Relaxed structures from a DFT study of these cases:
- a Si dangling bond (backed by three O) with added H near the interface of SiO2 on Si(001) (model 3)
- a Si dangling bond (backed by three O) near the interface of SiO2 on Si(001) (model 3)

They can include metastable forms and reference structures, such as a clean host or a free molecule. Learned potentials proposed many of the starting structures, and made any amorphous part.

A periodic cell (H7O69Si133, charge +1), relaxed in r2SCAN:
209
Lattice="10.8886 0 0 0 10.8886 0 0.5359 0.1607 30.0152" pbc="T T T"
O 2.813 8.195 0.138
O 8.315 2.702 0.235
Si 4.409 4.098 0.634
Si 1.663 7.106 0.614
Si 3.933 9.315 0.624
Si 1.294 1.299 0.712
Si 7.255 1.559 0.787
Si 9.423 3.778 0.83
Si 7.453 7.383 0.774
Si 9.146 9.096 0.756
Si 2.824 5.408 1.842
Si 5.577 8.215 1.945
Si 2.832 0.038 1.964
Si 8.321 5.521 1.97
Si 0.097 8.207 1.978
Si 5.676 2.764 2.062
Si 8.307 10.843 2.104
Si 0.044 2.626 2.167
Si 4.224 1.385 3.333
Si 1.49 4.09 3.32
Si 4.222 6.765 3.261
Si 1.458 9.573 3.348
Si 6.981 4.167 3.401
Si 9.714 6.791 3.382
Si 6.84 9.569 3.414
Si 9.635 1.274 3.519
Si 2.851 8.155 4.636
Si 2.854 2.741 4.695
Si 0.163 5.435 4.739
Si 5.556 5.472 4.724
Si 8.278 8.169 4.694
Si 5.53 0.043 4.77
Si 8.291 2.741 4.761
Si 0.146 10.853 4.818
Si 1.502 1.38 6.095
Si 6.913 1.397 6.114
Si 4.206 4.099 6.078
Si 9.679 4.078 6.102
Si 1.517 6.82 6.069
Si 6.927 6.826 6.085
Si 4.172 9.519 6.066
Si 9.629 9.501 6.111
Si 8.294 5.444 7.431
Si 11.015 8.149 7.439
Si 5.555 8.187 7.439
Si 2.835 10.886 7.444
Si 0.135 2.718 7.468
Si 5.558 2.752 7.459
Si 2.858 5.461 7.45
Si 8.282 10.902 7.454
Si 4.193 1.376 8.787
Si 9.646 1.364 8.833
Si 1.5 4.085 8.809
Si 6.938 4.099 8.815
Si 4.215 6.823 8.826
Si 9.661 6.788 8.796
Si 1.466 9.529 8.805
Si 6.904 9.552 8.809
Si 8.277 8.155 10.121
Si 2.862 2.729 10.172
Si 8.282 2.735 10.194
Si 11.017 5.426 10.158
Si 5.587 5.458 10.179
Si 2.833 8.188 10.176
Si 5.538 10.932 10.156
Si 11.008 10.88 10.184
Si 1.505 1.361 11.525
Si 6.868 1.399 11.544
Si 4.234 4.09 11.54
Si 1.491 6.774 11.516
Si 6.952 6.818 11.538
Si 9.612 9.496 11.494
Si 4.179 9.592 11.526
Si 9.667 4.092 11.55
Si 10.947 8.086 12.827
Si 5.566 8.225 12.82
Si 8.203 10.846 12.809
Si 11.047 2.717 12.873
Si 2.893 5.453 12.895
Si 8.312 5.457 12.925
Si 5.553 2.773 12.985
Si 2.838 10.929 12.953
Si 9.582 1.316 14.073
Si 1.413 9.435 14.124
Si 1.548 4.067 14.244
Si 4.261 6.895 14.208
Si 6.957 4.156 14.342
Si 9.657 6.794 14.336
Si 6.873 9.531 14.256
Si 4.19 1.417 14.385
Si 10.872 10.754 15.384
Si 8.362 2.678 15.54
Si 2.788 8.175 15.524
Si 11.088 5.401 15.619
Si 5.746 5.75 15.645
Si 8.26 8.206 15.637
Si 5.567 10.907 15.681
Si 3.038 2.982 15.765
O 1.067 0.884 16.084
Si 10.098 3.641 16.794
Si 7.25 1.153 16.932
Si 4.198 4.642 16.879
Si 1.773 6.579 16.924
Si 3.984 9.628 16.882
Si 9.392 9.77 16.912
Si 0.819 2.003 17.227
Si 6.91 7.12 17.227
O 2.332 2.603 17.261
O 3.001 5.624 17.454
O 8.335 10.917 17.455
H 3.094 10.545 17.65
O 6.727 1.991 18.243
O 4.989 4.018 18.167
H 9.705 3.997 18.172
O 1.075 7.237 18.252
Si 5.366 8.503 18.342
O 9.972 9.012 18.255
O 11.203 1.186 18.538
Si 6.291 3.408 18.883
O 7.538 4.451 18.928
O 9.554 6.436 18.939
Si 10.594 7.691 18.967
Si 7.977 6.021 19.099
O 5.988 9.779 19.208
O 4.77 7.482 19.506
Si 10.93 1.207 20.117
O 5.824 3.122 20.402
O 9.335 1.168 20.487
O 10.941 8.13 20.495
O 4.674 0.746 20.741
O 0.684 2.565 20.68
O 7.727 6.327 20.707
Si 5.655 10.35 20.681
O 0.698 10.752 20.756
O 3.265 2.898 21.15
Si 4.56 7.634 21.103
Si 4.734 2.281 21.226
O 7.044 10.835 21.329
O 1.601 4.928 21.393
Si 10.931 9.438 21.442
O 3.036 7.235 21.464
O 4.93 9.162 21.522
Si 8.573 0.285 21.608
Si 1.763 3.312 21.602
O 9.388 9.8 21.833
O 5.509 6.641 21.963
Si 7.021 6.127 22.14
Si 2.337 6.045 22.297
O 7.009 4.549 22.642
O 5.33 2.407 22.765
O 0.836 9.135 22.811
O 8.555 1.159 22.994
O 1.426 2.84 23.111
O 3.49 5.219 23.097
O 7.71 6.957 23.348
O 1.37 6.65 23.436
Si 6.138 3.548 23.531
H 1.863 3.265 23.856
Si 0.693 8.017 23.964
O 10.039 7.693 24.236
Si 8.135 1.131 24.518
O 7.166 2.61 24.625
Si 3.884 5.13 24.646
O 5.302 4.322 24.655
Si 8.596 7.192 24.681
O 7.205 10.78 24.93
O 2.716 4.235 25.318
O 4.066 6.575 25.311
O 1.359 8.546 25.319
O 9.358 1.436 25.489
H 7.099 2.973 25.528
O 8.697 5.778 25.49
O 7.987 8.35 25.652
O 5.458 8.809 25.74
H 2.828 10.546 25.832
Si 6.904 9.512 25.95
O 0.769 2.711 26.208
Si 4.553 7.641 26.437
Si 2.146 9.401 26.445
Si 2.072 3.567 26.646
Si 10.176 2.228 26.663
O 9.286 3.571 26.922
Si 9 5.186 26.974
O 3.261 8.375 27.072
O 3.198 2.604 27.277
O 5.422 4.094 27.393
O 6.974 10.161 27.429
O 5.418 6.788 27.515
O 1.098 9.954 27.547
O 10.268 5.984 27.596
O 5.439 1.422 27.7
O 1.717 4.755 27.663
O 7.659 5.386 27.842
O 10.329 1.158 27.859
Si 4.631 2.793 28
Si 6.07 5.425 28.111
Si 6.178 0.203 28.504
Si 0.609 5.517 28.565
Si 11.027 10.749 28.582
O 9.923 9.728 29.183
O 1.363 6.735 29.296
O 5.099 10.173 29.278
H 7.703 7.32 29.352
O 7.227 0.909 29.491
O 4.444 3.101 29.57
O 10.862 4.444 29.575
H 2.358 2.398 29.729
O 5.783 5.333 29.699
O 0.965 0.357 29.865

A periodic cell (H7O69Si133, net moment 1 μB), relaxed in r2SCAN:
209
Lattice="10.8886 0 0 0 10.8886 0 0.5359 0.1607 30.0152" pbc="T T T"
O 2.814 8.191 0.15
O 8.322 2.704 0.243
Si 4.398 4.107 0.634
Si 1.658 7.1 0.603
Si 3.934 9.314 0.624
Si 1.288 1.286 0.716
Si 9.142 9.099 0.744
Si 7.25 1.563 0.77
Si 9.436 3.775 0.829
Si 7.454 7.378 0.767
Si 2.819 5.41 1.849
Si 5.579 8.209 1.942
Si 2.834 0.034 1.968
Si 8.326 5.519 1.967
Si 0.093 8.207 1.968
Si 5.677 2.771 2.055
Si 8.301 10.845 2.095
Si 0.046 2.619 2.175
Si 4.23 1.386 3.329
Si 1.49 4.087 3.323
Si 4.223 6.763 3.262
Si 1.459 9.568 3.346
Si 6.986 4.164 3.399
Si 9.717 6.79 3.377
Si 6.842 9.566 3.409
Si 9.632 1.267 3.518
Si 2.854 8.154 4.637
Si 2.858 2.739 4.694
Si 0.165 5.434 4.739
Si 5.56 5.469 4.723
Si 8.281 8.167 4.692
Si 5.534 0.041 4.766
Si 8.294 2.738 4.76
Si 0.147 10.847 4.816
Si 1.505 1.376 6.093
Si 6.917 1.393 6.113
Si 4.212 4.095 6.078
Si 9.683 4.076 6.102
Si 1.522 6.816 6.068
Si 6.932 6.824 6.084
Si 4.176 9.518 6.065
Si 9.633 9.496 6.112
Si 8.299 5.442 7.431
Si 0.132 8.145 7.44
Si 5.561 8.186 7.439
Si 2.84 10.885 7.444
Si 0.141 2.716 7.468
Si 5.564 2.749 7.459
Si 2.864 5.458 7.45
Si 8.288 10.899 7.454
Si 4.201 1.373 8.788
Si 9.653 1.36 8.833
Si 1.507 4.082 8.81
Si 6.945 4.095 8.816
Si 4.221 6.82 8.826
Si 9.668 6.785 8.798
Si 1.473 9.525 8.804
Si 6.912 9.55 8.811
Si 8.287 8.152 10.123
Si 2.872 2.727 10.174
Si 8.29 2.732 10.195
Si 11.026 5.423 10.161
Si 5.596 5.455 10.179
Si 2.841 8.185 10.178
Si 5.546 10.931 10.159
Si 11.017 10.876 10.182
Si 1.516 1.354 11.523
Si 6.877 1.398 11.55
Si 4.245 4.088 11.542
Si 1.5 6.772 11.521
Si 6.962 6.815 11.538
Si 9.622 9.494 11.497
Si 4.19 9.587 11.528
Si 9.677 4.087 11.552
Si 10.958 8.086 12.835
Si 5.579 8.222 12.821
Si 8.213 10.842 12.814
Si 11.058 2.708 12.869
Si 2.907 5.451 12.897
Si 8.322 5.453 12.927
Si 5.564 2.774 12.992
Si 2.85 10.925 12.954
Si 9.596 1.311 14.076
Si 1.429 9.434 14.133
Si 1.563 4.056 14.236
Si 4.28 6.891 14.211
Si 9.664 6.791 14.339
Si 6.887 9.525 14.262
Si 4.203 1.411 14.388
Si 6.97 4.159 14.352
Si 10.884 10.75 15.394
Si 8.379 2.675 15.542
Si 2.813 8.175 15.527
Si 11.102 5.39 15.601
Si 5.764 5.759 15.659
Si 8.264 8.196 15.65
Si 5.582 10.903 15.684
Si 3.049 2.975 15.767
O 1.069 0.884 16.099
Si 10.112 3.643 16.794
Si 7.266 1.15 16.936
Si 4.218 4.63 16.877
Si 1.791 6.563 16.9
Si 4.001 9.632 16.896
Si 9.405 9.758 16.918
Si 0.825 2.003 17.246
O 2.34 2.603 17.259
Si 6.912 7.133 17.261
O 3.014 5.61 17.437
O 8.348 10.908 17.448
H 3.092 10.564 17.621
O 6.748 1.993 18.236
O 5.011 4.007 18.156
H 9.713 4.019 18.163
O 1.075 7.212 18.212
O 9.991 8.997 18.25
Si 5.377 8.537 18.388
O 11.199 1.201 18.555
Si 6.31 3.405 18.894
O 7.555 4.453 18.91
O 9.558 6.434 18.952
Si 10.616 7.673 18.963
Si 7.981 6.02 19.133
O 5.991 9.815 19.246
O 4.766 7.513 19.53
Si 10.917 1.216 20.142
O 5.849 3.122 20.401
O 9.326 1.155 20.502
O 11.039 8.106 20.464
O 0.665 2.583 20.692
O 7.714 6.318 20.723
Si 5.652 10.393 20.728
O 4.669 0.785 20.762
O 0.699 10.753 20.754
O 3.258 2.951 21.012
Si 4.557 7.659 21.137
Si 4.72 2.333 21.24
O 1.586 4.947 21.415
Si 10.934 9.418 21.406
O 7.037 10.875 21.383
O 3.032 7.249 21.482
O 4.912 9.194 21.541
Si 8.596 0.235 21.633
Si 1.785 3.328 21.576
O 9.353 9.693 21.659
O 5.513 6.675 21.981
Si 7.008 6.102 22.173
Si 2.332 6.058 22.324
O 6.98 4.544 22.636
O 5.21 2.508 22.777
O 0.791 9.15 22.805
O 8.755 0.956 23.062
O 1.544 2.799 23.081
O 3.482 5.235 23.114
O 1.354 6.678 23.443
O 7.712 6.953 23.36
H 9.982 4.062 23.481
Si 6.206 3.489 23.604
H 1.984 3.225 23.825
Si 0.668 8.041 23.971
O 10.023 7.714 24.264
Si 8.095 1.199 24.508
O 7.214 2.556 24.453
O 5.342 4.35 24.671
Si 3.923 5.11 24.653
Si 8.579 7.202 24.704
O 7.184 10.794 24.919
O 2.747 4.2 25.312
O 4.046 6.565 25.332
O 1.353 8.59 25.309
O 9.319 1.419 25.541
O 8.703 5.801 25.525
O 7.956 8.357 25.665
O 5.438 8.82 25.723
H 2.826 10.578 25.848
Si 6.884 9.547 25.92
O 0.758 2.683 26.161
Si 4.545 7.652 26.427
Si 2.146 9.424 26.444
Si 2.036 3.56 26.615
Si 10.158 2.227 26.652
O 9.356 3.601 26.993
Si 8.967 5.179 26.997
O 3.253 8.391 27.068
O 3.121 2.608 27.337
O 5.293 4.144 27.423
O 6.933 10.172 27.422
O 5.407 6.825 27.533
O 1.636 4.777 27.59
O 1.105 9.959 27.565
O 5.378 1.436 27.737
O 10.186 6.023 27.687
O 7.607 5.35 27.847
O 10.361 1.189 27.888
Si 4.572 2.809 28.015
Si 6.022 5.436 28.105
Si 6.155 0.22 28.489
Si 0.579 5.524 28.555
Si 11.027 10.763 28.582
O 9.916 9.738 29.181
O 1.375 6.724 29.289
H 7.702 7.303 29.349
O 5.098 10.181 29.297
O 7.215 0.917 29.484
O 4.418 3.1 29.603
O 10.909 4.444 29.611
H 2.342 2.383 29.73
O 5.757 5.353 29.71
O 0.955 0.33 29.898

A periodic cell (H7O69Si133, net moment 1 μB), relaxed in r2SCAN:
209
Lattice="10.8886 0 0 0 10.8886 0 0.5359 0.1607 30.0152" pbc="T T T"
O 2.817 8.195 0.142
O 8.32 2.7 0.243
Si 1.669 7.109 0.639
Si 3.936 9.311 0.647
Si 1.306 1.304 0.737
Si 4.415 4.096 0.659
Si 7.261 1.562 0.813
Si 7.462 7.385 0.804
Si 9.149 9.095 0.783
Si 9.426 3.771 0.856
Si 2.829 5.407 1.856
Si 2.838 0.034 1.981
Si 8.332 5.518 1.987
Si 0.099 8.208 1.996
Si 5.58 8.217 1.961
Si 5.684 2.766 2.082
Si 8.31 10.841 2.122
Si 0.046 2.618 2.185
Si 4.228 1.385 3.349
Si 1.495 4.085 3.332
Si 4.224 6.766 3.276
Si 6.989 4.17 3.42
Si 9.72 6.79 3.399
Si 1.463 9.572 3.366
Si 6.843 9.569 3.432
Si 9.634 1.271 3.539
Si 2.856 8.153 4.641
Si 2.858 2.74 4.698
Si 0.169 5.429 4.744
Si 5.559 5.475 4.731
Si 8.283 8.169 4.693
Si 5.532 0.043 4.778
Si 8.293 2.742 4.766
Si 0.149 10.849 4.827
Si 1.506 1.38 6.1
Si 6.916 1.399 6.119
Si 4.208 4.098 6.082
Si 9.683 4.075 6.107
Si 1.524 6.817 6.072
Si 6.934 6.83 6.089
Si 4.173 9.517 6.071
Si 9.629 9.495 6.116
Si 8.299 5.443 7.425
Si 2.863 5.459 7.447
Si 11.017 8.145 7.432
Si 5.558 8.188 7.436
Si 2.838 10.884 7.439
Si 8.285 10.9 7.448
Si 0.138 2.717 7.465
Si 5.56 2.753 7.454
Si 4.196 1.376 8.782
Si 9.648 1.363 8.828
Si 1.504 4.083 8.805
Si 6.942 4.098 8.809
Si 4.217 6.824 8.821
Si 9.663 6.787 8.792
Si 1.468 9.526 8.798
Si 6.908 9.553 8.806
Si 11.02 5.424 10.147
Si 8.281 8.155 10.108
Si 5.539 10.933 10.146
Si 2.865 2.728 10.161
Si 8.284 2.735 10.181
Si 5.591 5.457 10.167
Si 2.835 8.188 10.164
Si 11.009 10.877 10.171
Si 1.507 1.359 11.511
Si 6.869 1.401 11.534
Si 4.237 4.089 11.527
Si 9.669 4.091 11.538
Si 1.495 6.773 11.505
Si 6.955 6.819 11.525
Si 9.614 9.495 11.483
Si 4.179 9.593 11.514
Si 10.95 8.086 12.811
Si 5.567 8.225 12.802
Si 8.206 10.845 12.793
Si 11.049 2.716 12.855
Si 2.898 5.451 12.878
Si 8.314 5.456 12.908
Si 2.839 10.928 12.937
Si 5.553 2.773 12.97
Si 9.586 1.315 14.058
Si 1.414 9.436 14.111
Si 1.553 4.066 14.227
Si 4.263 6.896 14.192
Si 6.873 9.531 14.239
Si 6.959 4.156 14.325
Si 9.658 6.794 14.319
Si 4.189 1.418 14.371
Si 10.871 10.751 15.368
Si 8.363 2.676 15.52
Si 2.789 8.175 15.508
Si 11.091 5.401 15.598
Si 5.747 5.749 15.629
Si 8.258 8.204 15.62
Si 5.568 10.907 15.664
Si 3.038 2.983 15.75
O 1.062 0.873 16.09
Si 10.096 3.645 16.773
Si 7.251 1.154 16.914
Si 4.198 4.643 16.862
Si 1.774 6.579 16.906
Si 3.987 9.625 16.869
Si 9.387 9.769 16.892
Si 0.815 2.008 17.213
O 2.329 2.605 17.249
Si 6.909 7.119 17.215
O 3.002 5.625 17.444
O 8.334 10.917 17.445
H 3.1 10.539 17.645
O 6.729 1.992 18.232
O 4.988 4.021 18.158
H 9.704 4.001 18.152
O 1.074 7.234 18.239
O 9.97 9.014 18.242
Si 5.368 8.501 18.331
O 11.203 1.208 18.541
Si 6.291 3.409 18.869
O 7.538 4.452 18.927
O 9.553 6.438 18.938
Si 10.594 7.693 18.95
Si 7.975 6.024 19.091
O 5.99 9.776 19.205
O 4.775 7.484 19.507
Si 10.931 1.218 20.116
O 5.825 3.122 20.391
O 9.337 1.18 20.496
O 10.944 8.135 20.48
O 4.675 0.747 20.738
O 0.688 2.568 20.697
O 7.732 6.322 20.707
Si 5.658 10.351 20.674
O 0.696 10.757 20.75
Si 4.569 7.636 21.102
Si 4.741 2.282 21.22
O 3.271 2.9 21.156
O 7.045 10.841 21.323
O 1.609 4.93 21.403
Si 10.93 9.44 21.429
O 3.045 7.237 21.47
O 4.936 9.165 21.522
Si 8.573 0.289 21.608
Si 1.771 3.314 21.612
O 9.387 9.801 21.822
O 5.518 6.647 21.969
Si 7.03 6.128 22.142
Si 2.343 6.05 22.305
O 7.012 4.55 22.648
O 5.339 2.406 22.759
O 0.834 9.138 22.799
O 8.552 1.151 23.002
O 1.44 2.844 23.123
O 3.492 5.224 23.11
O 1.371 6.659 23.436
O 7.723 6.953 23.352
Si 6.141 3.545 23.534
H 1.871 3.273 23.87
Si 0.697 8.03 23.963
O 10.043 7.708 24.244
Si 8.14 1.13 24.529
O 7.165 2.607 24.632
O 5.301 4.313 24.658
Si 3.888 5.131 24.66
Si 8.604 7.194 24.691
O 7.212 10.78 24.948
O 2.716 4.243 25.333
O 4.082 6.576 25.318
O 1.374 8.567 25.307
O 9.369 1.444 25.488
H 7.08 2.962 25.537
O 8.715 5.782 25.498
O 7.987 8.35 25.658
O 5.462 8.811 25.762
H 2.845 10.549 25.859
Si 6.909 9.514 25.974
O 0.777 2.711 26.223
Si 4.558 7.638 26.455
Si 2.15 9.404 26.458
Si 10.182 2.228 26.676
Si 2.079 3.569 26.667
O 9.291 3.572 26.927
Si 9.011 5.188 26.987
O 3.256 8.365 27.077
O 3.212 2.606 27.282
O 5.437 4.09 27.401
O 6.983 10.163 27.448
O 5.42 6.782 27.529
O 1.089 9.95 27.546
O 10.281 5.981 27.605
O 5.446 1.417 27.711
O 1.723 4.753 27.684
O 7.666 5.393 27.843
O 10.327 1.151 27.861
Si 4.643 2.791 28.017
Si 6.079 5.421 28.13
Si 6.183 0.203 28.53
Si 0.615 5.515 28.592
Si 11.032 10.749 28.599
O 9.934 9.731 29.205
O 1.371 6.734 29.315
O 5.102 10.169 29.293
H 7.704 7.316 29.382
O 7.228 0.916 29.51
O 4.454 3.104 29.58
O 10.858 4.44 29.589
O 5.795 5.325 29.713
H 2.374 2.415 29.766
O 0.993 0.372 29.855

A periodic cell (H7O69Si133, net moment 1 μB), relaxed in r2SCAN:
209
Lattice="10.8886 0 0 0 10.8886 0 0.5359 0.1607 30.0152" pbc="T T T"
O 2.806 8.198 0.136
O 8.313 2.703 0.24
Si 1.656 7.114 0.637
Si 3.928 9.314 0.639
Si 1.306 1.313 0.741
Si 4.409 4.104 0.67
Si 7.253 1.567 0.814
Si 9.423 3.772 0.85
Si 7.462 7.392 0.8
Si 9.147 9.105 0.781
Si 2.818 5.414 1.857
Si 2.837 0.038 1.979
Si 8.333 5.524 1.982
Si 0.094 8.218 1.997
Si 5.575 8.221 1.954
Si 5.682 2.773 2.087
Si 8.305 10.848 2.122
Si 0.039 2.622 2.187
Si 4.227 1.388 3.349
Si 1.489 4.088 3.333
Si 4.22 6.771 3.273
Si 6.992 4.175 3.419
Si 9.718 6.795 3.398
Si 1.463 9.577 3.366
Si 6.839 9.571 3.428
Si 9.629 1.275 3.541
Si 2.855 8.158 4.64
Si 2.855 2.743 4.697
Si 0.166 5.433 4.745
Si 5.557 5.479 4.729
Si 8.279 8.172 4.691
Si 5.531 0.046 4.777
Si 8.291 2.747 4.768
Si 0.147 10.854 4.826
Si 1.505 1.383 6.1
Si 6.915 1.401 6.119
Si 4.208 4.101 6.08
Si 9.682 4.078 6.109
Si 1.523 6.819 6.071
Si 6.932 6.832 6.089
Si 4.173 9.519 6.071
Si 9.628 9.498 6.114
Si 8.297 5.446 7.425
Si 2.863 5.461 7.445
Si 11.017 8.148 7.431
Si 5.558 8.19 7.436
Si 2.837 10.887 7.439
Si 8.285 10.902 7.447
Si 0.138 2.72 7.466
Si 5.559 2.755 7.453
Si 4.196 1.377 8.782
Si 9.648 1.364 8.827
Si 1.505 4.085 8.804
Si 6.943 4.099 8.808
Si 4.218 6.825 8.821
Si 9.664 6.789 8.791
Si 1.468 9.527 8.797
Si 6.908 9.554 8.806
Si 11.021 5.425 10.146
Si 8.282 8.156 10.107
Si 5.54 10.934 10.146
Si 2.866 2.729 10.161
Si 8.286 2.736 10.181
Si 5.592 5.458 10.166
Si 2.835 8.189 10.163
Si 11.01 10.878 10.17
Si 1.509 1.359 11.511
Si 6.872 1.401 11.534
Si 4.24 4.089 11.527
Si 9.672 4.09 11.538
Si 1.496 6.773 11.505
Si 6.958 6.819 11.525
Si 9.615 9.495 11.483
Si 4.182 9.592 11.514
Si 10.951 8.085 12.811
Si 5.571 8.225 12.802
Si 8.209 10.846 12.794
Si 11.051 2.713 12.854
Si 2.9 5.45 12.876
Si 8.317 5.456 12.908
Si 2.842 10.927 12.936
Si 5.557 2.773 12.969
Si 9.59 1.313 14.06
Si 1.416 9.435 14.109
Si 1.557 4.062 14.223
Si 4.269 6.893 14.19
Si 6.877 9.531 14.241
Si 6.964 4.154 14.327
Si 9.661 6.792 14.32
Si 4.194 1.416 14.369
Si 10.875 10.749 15.371
Si 8.367 2.674 15.524
Si 2.794 8.172 15.501
Si 11.095 5.395 15.595
Si 5.753 5.747 15.629
Si 8.262 8.204 15.622
Si 3.046 2.982 15.745
Si 5.573 10.907 15.667
O 1.067 0.871 16.091
Si 10.103 3.639 16.777
Si 7.255 1.153 16.921
Si 4.206 4.638 16.862
Si 1.782 6.572 16.894
Si 3.987 9.624 16.864
Si 9.393 9.767 16.898
Si 0.826 2.006 17.215
O 2.339 2.605 17.245
Si 6.91 7.12 17.216
O 3.008 5.62 17.438
O 8.339 10.915 17.451
H 3.099 10.537 17.641
O 6.735 1.991 18.241
O 4.992 4.017 18.161
H 9.708 3.997 18.155
O 1.08 7.23 18.223
O 9.976 9.01 18.247
Si 5.363 8.5 18.33
O 0.342 1.207 18.549
Si 6.294 3.408 18.876
O 7.539 4.455 18.933
O 9.559 6.431 18.929
Si 10.603 7.683 18.942
Si 7.979 6.026 19.088
O 5.981 9.777 19.204
O 4.764 7.486 19.504
Si 10.957 1.199 20.123
O 5.831 3.126 20.401
O 9.36 1.156 20.488
O 10.973 8.108 20.471
O 0.716 2.54 20.723
O 7.739 6.34 20.701
Si 5.665 10.344 20.68
O 0.717 10.732 20.748
O 4.695 0.747 20.765
Si 4.565 7.633 21.101
O 3.296 2.889 21.218
Si 4.77 2.28 21.253
O 7.062 10.821 21.317
O 1.624 4.912 21.423
Si 10.948 9.412 21.419
O 3.045 7.228 21.479
O 4.937 9.159 21.524
Si 8.595 0.255 21.591
Si 1.786 3.298 21.645
O 9.397 9.759 21.788
O 5.519 6.642 21.958
Si 7.036 6.144 22.135
Si 2.354 6.039 22.321
O 7.035 4.571 22.648
O 5.4 2.401 22.783
O 0.834 9.117 22.8
O 8.599 1.101 22.992
O 3.509 5.225 23.127
O 1.437 2.842 23.156
O 7.718 6.983 23.342
Si 6.186 3.56 23.549
O 1.377 6.646 23.451
H 1.881 3.267 23.898
Si 0.698 8.016 23.97
O 10.046 7.689 24.256
Si 8.165 1.119 24.511
O 7.269 2.647 24.602
O 5.335 4.326 24.665
Si 3.913 5.128 24.675
Si 8.59 7.211 24.688
O 7.198 10.803 24.937
O 2.745 4.231 25.345
O 4.09 6.575 25.335
O 1.369 8.565 25.311
H 7.505 3.139 25.413
O 9.394 1.418 25.477
O 8.669 5.795 25.499
O 7.987 8.379 25.648
O 5.457 8.823 25.757
H 2.837 10.555 25.843
Si 6.9 9.536 25.965
O 0.762 2.748 26.229
Si 4.559 7.652 26.462
Si 2.146 9.414 26.453
Si 10.175 2.232 26.665
Si 2.079 3.582 26.676
O 9.234 3.563 26.86
Si 8.98 5.188 26.98
O 3.254 8.381 27.077
O 3.183 2.604 27.314
O 5.375 4.127 27.415
O 6.973 10.185 27.439
O 5.425 6.813 27.545
O 1.083 9.971 27.535
O 10.262 5.961 27.594
O 5.431 1.434 27.721
O 1.726 4.782 27.677
O 7.643 5.377 27.85
O 10.322 1.173 27.864
Si 4.625 2.804 28.029
Si 6.055 5.435 28.141
Si 6.171 0.216 28.528
Si 0.602 5.518 28.587
Si 11.031 10.766 28.596
O 9.935 9.747 29.204
O 1.34 6.742 29.32
O 5.094 10.172 29.285
H 7.709 7.319 29.377
O 7.218 0.92 29.513
O 4.455 3.106 29.598
O 10.852 4.428 29.572
O 5.784 5.34 29.727
O 0.998 0.387 29.846
H 2.371 2.437 29.782
